Relaxed structures from a DFT study of gaseous In(NMe3); name: (trimethylamine)indium

They can include metastable forms and fragments. An ion may have rearranged or come apart. Learned potentials proposed many of the starting structures.

The neutral form of In(NMe3) (3 C, 9 H, 1 In and 1 N atoms, doublet), relaxed in ωB97X-D3(BJ):
14
pbc="F F F"
In 0.052 -1.021 2.623
C -0.287 1.356 0.279
N 0.035 -0.069 0.251
C -1.035 -0.844 -0.369
C 1.319 -0.313 -0.404
H -0.382 1.776 -0.743
H -1.231 1.508 0.821
H 0.504 1.904 0.812
H -1.192 -0.563 -1.429
H -0.785 -1.916 -0.324
H -1.974 -0.679 0.181
H 2.114 0.23 0.127
H 1.553 -1.386 -0.362
H 1.309 0.017 -1.462

The cation of In(NMe3) (3 C, 9 H, 1 In and 1 N atoms, charge +1, singlet), relaxed in ωB97X-D3(BJ):
14
pbc="F F F"
In -0.958 1.563 -1.956
C 1.205 -0.35 -0.648
N -0.102 0.169 -0.21
C -1.065 -0.928 -0.001
C 0.033 0.995 1.002
H 1.653 -1.005 0.119
H 1.086 -0.932 -1.575
H 1.896 0.487 -0.836
H -0.725 -1.61 0.797
H -2.044 -0.516 0.289
H -1.179 -1.508 -0.929
H -0.949 1.403 1.289
H 0.726 1.829 0.811
H 0.424 0.404 1.847

The anion of In(NMe3) (3 C, 9 H, 1 In and 1 N atoms, charge -1, triplet), relaxed in ωB97X-D3(BJ):
14
pbc="F F F"
In -1.11 -2.763 -0.104
C 0.889 -0.089 -1.085
N -0.085 -0.216 -0.014
C 0.53 -0.069 1.295
C -1.203 0.695 -0.191
H 1.678 -0.845 -0.956
H 0.4 -0.28 -2.052
H 1.356 0.922 -1.108
H -0.224 -0.249 2.076
H 1.32 -0.825 1.416
H 0.969 0.944 1.44
H -1.684 0.501 -1.161
H -1.952 0.513 0.593
H -0.885 1.762 -0.15
